Relaxed point defects in MgZr2TiN4 (P42/mmc)

Each is one defect in a periodic cell, named by the atoms that it adds and removes. Nearby atoms may have rearranged, and its site needn't be the most stable one. Unless it was free, the lattice is the bulk crystal's, which may come from another functional.

One interstitial H atom (HMg8N32Ti8Zr16), relaxed in r2SCAN with the lattice free:
65
Lattice="0.006 -8.9255 0.0052 -4.4466 -4.4546 -8.8903 17.819 17.8287 17.7592" pbc="T T T"
Zr -2.215 -11.139 -6.666
N -2.222 -8.912 -6.625
N -2.193 -4.45 -6.616
N -2.221 -6.661 -4.45
Ti -1.969 -4.489 -4.51
Ti -2.208 -8.894 -4.448
Mg -0.001 -8.917 -2.212
N -0.001 -6.688 -2.179
Zr 2.224 -6.695 -2.225
Mg 0.002 -4.452 -2.189
N -0.008 -2.219 -2.183
Zr 2.227 -2.217 -2.231
N 2.226 -6.687 -0.001
Zr 2.21 -4.456 0.013
N 4.455 -4.459 0.014
N 2.224 -2.226 -0.007
Ti 4.464 -2.216 0.006
Zr 2.225 0.006 -0.006
Ti 4.457 2.221 0.006
Mg 4.46 -4.458 2.199
Zr 2.231 -2.229 2.218
N 4.463 -2.23 2.163
Mg 4.479 0.003 2.173
N 4.455 2.238 2.163
Zr 6.68 2.235 2.204
N 6.685 4.469 2.246
N 6.69 0.006 2.265
N 4.457 -4.46 4.438
Zr 4.467 -2.271 4.435
N 6.694 -2.222 4.439
N 4.476 0.001 4.432
Ti 6.576 0.014 4.444
N 8.832 -0.01 4.383
N 6.682 2.236 4.434
Zr 4.456 2.276 4.435
Zr 8.894 2.341 4.406
Ti 6.663 4.464 4.424
Zr 8.905 6.633 4.424
H 9.526 9.235 5.06
N 6.664 0 6.621
N 6.675 4.463 6.616
N 8.904 2.215 6.682
Mg 8.909 4.464 6.673
N 8.903 6.699 6.689
Mg 8.842 -0.031 6.806
N 11.138 2.226 8.869
N 8.908 4.459 8.876
Zr 11.144 4.458 8.868
N 13.374 4.458 8.878
N 11.134 6.691 8.868
Ti 13.367 6.672 8.873
Zr 11.135 8.922 8.883
N 13.361 8.922 8.87
Ti 13.361 11.17 8.866
Zr 11.137 2.23 11.099
Mg 13.376 4.463 11.096
N 13.367 6.693 11.054
Mg 13.362 8.928 11.067
N 13.367 11.158 11.058
N 13.362 8.925 13.313
N 15.583 15.586 13.304
Zr 15.584 6.677 15.529
N 15.587 8.912 15.492
Zr 15.591 11.149 15.532
N 15.569 13.375 15.459
